Relaxed surfaces of ZrPt5Si (P4/mmm)

Miller indices refer to the conventional cell with roughly a = 4.0 Å, c = 6.9 Å. A slab's termination, or an adsorbate's site, needn't be the most stable one. Unless it was free, the lattice is the bulk crystal's, which may come from another functional.

A (001) slab (20 Pt, 4 Si and 4 Zr atoms), relaxed in r2SCAN:
28
Lattice="5.6629 0 0 0 5.6629 0 0 0 28.8904" pbc="T T F"
Si 2.831 0 7.887
Pt 1.365 1.466 8.957
Pt 4.298 1.466 8.957
Pt 1.365 4.197 8.957
Pt 4.298 4.197 8.957
Zr 0 0 10.925
Zr 2.831 2.831 10.925
Pt 2.831 0 10.977
Pt 0 2.831 10.971
Pt 1.417 1.414 12.995
Pt 4.246 1.414 12.995
Pt 1.417 4.249 12.995
Pt 4.246 4.249 12.995
Si 0 2.831 14.434
Si 2.831 0 14.457
Pt 1.414 1.417 15.896
Pt 4.249 1.417 15.896
Pt 1.414 4.246 15.896
Pt 4.249 4.246 15.896
Pt 2.831 0 17.919
Pt 0 2.831 17.914
Zr 0 0 17.965
Zr 2.831 2.831 17.965
Pt 1.466 1.365 19.933
Pt 4.197 1.365 19.933
Pt 1.466 4.298 19.933
Pt 4.197 4.298 19.933
Si 0 2.831 21.003

A (001) slab (10 Pt, 2 Si and 2 Zr atoms), relaxed in r2SCAN with the first 7 atoms held:
14
Lattice="4.0042 0 0 0 4.0042 0 0 0 27.4381" pbc="T T F"
Zr 0 0 10.973
Pt 2.002 2.002 10.973
Pt 2.002 0 12.993
Pt 0 2.002 12.993
Si 2.002 2.002 14.445
Pt 2.002 0 15.898
Pt 0 2.002 15.898
Si 2.002 2.002 7.596
Pt 2.002 0 8.911
Pt 0 2.002 8.911
Pt 2.002 2.002 17.945
Zr 0 0 17.977
Pt 2.002 0 19.841
Pt 0 2.002 19.841

A (112) slab (25 Pt, 5 Si and 5 Zr atoms), relaxed in r2SCAN:
35
Lattice="5.6629 0 0 0 8.9612 0 0 0 24.1366" pbc="T T F"
Pt 1.452 2.914 7.525
Pt 4.21 2.914 7.525
Pt 2.831 5.299 7.631
Si 0 0.849 7.72
Zr 0 5.334 7.765
Pt 1.4 7.792 7.884
Pt 4.263 7.792 7.884
Pt 1.418 1.099 9.698
Pt 4.245 1.099 9.698
Zr 2.831 3.586 9.804
Si 2.831 8.051 9.822
Pt 0 3.553 9.894
Pt 1.413 6.027 10.079
Pt 4.25 6.027 10.079
Pt 1.426 8.303 11.873
Pt 4.237 8.303 11.873
Zr 0 1.804 12.068
Pt 2.831 1.804 12.068
Si 0 6.285 12.068
Pt 1.426 4.267 12.264
Pt 4.237 4.267 12.264
Pt 1.413 6.542 14.057
Pt 4.25 6.542 14.057
Pt 0 0.056 14.243
Zr 2.831 0.023 14.333
Si 2.831 4.519 14.315
Pt 1.418 2.509 14.439
Pt 4.245 2.509 14.439
Pt 1.4 4.778 16.252
Pt 4.263 4.778 16.252
Si 0 2.759 16.417
Zr 0 7.236 16.372
Pt 2.831 7.271 16.505
Pt 1.452 0.695 16.612
Pt 4.21 0.695 16.612

A (113) slab (60 Pt, 12 Si and 12 Zr atoms), relaxed in r2SCAN:
84
Lattice="5.6629 0 0 0 21.9443 0 0 0 25.7535" pbc="T T F"
Pt 1.5 2.285 7.635
Pt 4.163 2.285 7.635
Pt 1.404 13.129 7.841
Pt 4.258 13.129 7.841
Si 0 0.53 7.86
Pt 2.831 4.503 8.366
Pt 0 15.374 8.375
Zr 0 4.489 8.478
Zr 2.831 15.346 8.556
Pt 1.4 6.802 9.095
Pt 4.263 6.802 9.095
Pt 1.412 17.68 9.124
Pt 4.251 17.68 9.124
Si 0 8.787 9.301
Si 2.831 19.604 9.299
Pt 1.442 10.762 9.496
Pt 4.22 10.762 9.496
Pt 1.461 21.654 9.469
Pt 4.202 21.654 9.469
Pt 0 2.141 10.121
Zr 2.831 2.231 10.056
Zr 0 13.146 10.119
Pt 2.831 13.084 10.207
Pt 1.413 4.558 10.863
Pt 4.25 4.558 10.863
Pt 1.413 15.513 10.947
Pt 4.25 15.513 10.947
Si 2.831 6.61 11.042
Si 0 17.541 11.111
Pt 1.413 8.614 11.312
Pt 4.25 8.614 11.312
Pt 1.415 19.565 11.335
Pt 4.248 19.565 11.335
Pt 2.831 -0.001 11.93
Pt 0 10.962 11.969
Zr 2.831 10.953 11.959
Zr 0 21.929 11.968
Pt 1.42 2.364 12.603
Pt 4.243 2.364 12.603
Pt 1.409 13.331 12.681
Pt 4.254 13.331 12.681
Si 0 4.412 12.849
Si 2.831 15.365 12.905
Pt 1.422 6.445 13.072
Pt 4.24 6.445 13.072
Pt 1.411 17.413 13.15
Pt 4.252 17.413 13.15
Zr 0 8.824 13.794
Pt 2.831 8.814 13.784
Pt 0 19.778 13.824
Zr 2.831 19.792 13.786
Pt 1.417 0.212 14.419
Pt 4.246 0.212 14.419
Pt 1.418 11.163 14.441
Pt 4.245 11.163 14.441
Si 2.831 2.236 14.642
Si 0 13.167 14.711
Pt 1.419 4.264 14.807
Pt 4.244 4.264 14.807
Pt 1.419 15.219 14.89
Pt 4.244 15.219 14.89
Pt 0 6.693 15.546
Zr 2.831 6.631 15.635
Pt 2.831 17.636 15.633
Zr 0 17.546 15.698
Pt 1.389 9.015 16.257
Pt 4.274 9.015 16.257
Pt 1.371 20.067 16.284
Pt 4.292 20.067 16.284
Si 0 0.173 16.455
Si 2.831 10.99 16.453
Pt 1.419 2.097 16.629
Pt 4.243 2.097 16.629
Pt 1.432 12.974 16.659
Pt 4.231 12.974 16.659
Zr 0 4.43 17.198
Zr 2.831 15.288 17.275
Pt 2.831 4.403 17.378
Pt 0 15.274 17.388
Pt 1.427 6.647 17.912
Pt 4.236 6.647 17.912
Si 2.831 19.247 17.894
Pt 1.332 17.492 18.119
Pt 4.331 17.492 18.119

A (111) slab (40 Pt, 8 Si and 8 Zr atoms), relaxed in r2SCAN:
56
Lattice="5.6629 0 0 0 15.0004 0 0 0 25.4876" pbc="T T F"
Si 0 1.918 7.748
Pt 1.44 0.182 8.307
Pt 4.223 0.182 8.307
Pt 1.451 7.738 8.458
Pt 4.212 7.738 8.458
Pt 0 5.383 8.794
Pt 2.831 12.772 8.771
Zr 2.831 5.443 8.944
Zr 0 12.821 8.878
Pt 1.423 3.011 9.269
Pt 4.24 3.011 9.269
Pt 1.465 10.471 9.308
Pt 4.198 10.471 9.308
Si 2.831 1.104 10.073
Si 0 8.669 10.141
Pt 1.417 14.185 10.884
Pt 4.246 14.185 10.884
Pt 1.415 6.715 10.987
Pt 4.248 6.715 10.987
Zr 2.831 11.766 11.337
Zr 0 4.312 11.351
Pt 0 11.765 11.414
Pt 2.831 4.296 11.453
Pt 1.426 1.896 11.938
Pt 4.237 1.896 11.938
Pt 1.412 9.393 12.013
Pt 4.251 9.393 12.013
Si 0 0.002 12.688
Si 2.831 7.516 12.8
Pt 1.406 5.622 13.549
Pt 4.257 5.622 13.549
Pt 1.419 13.125 13.475
Pt 4.244 13.125 13.475
Pt 0 3.222 14.035
Zr 2.831 3.206 14.137
Pt 2.831 10.753 14.073
Zr 0 10.752 14.15
Pt 1.416 0.803 14.5
Pt 4.246 0.803 14.5
Pt 1.414 8.333 14.603
Pt 4.249 8.333 14.603
Si 2.831 13.85 15.346
Si 0 6.414 15.414
Pt 1.408 4.507 16.219
Pt 4.254 4.507 16.219
Pt 1.367 12.048 16.18
Pt 4.296 12.048 16.18
Zr 0 2.075 16.544
Zr 2.831 9.698 16.61
Pt 2.831 2.135 16.694
Pt 0 9.747 16.717
Pt 1.381 14.78 17.03
Pt 4.282 14.78 17.03
Pt 1.391 7.336 17.181
Pt 4.271 7.336 17.181
Si 2.831 5.6 17.739
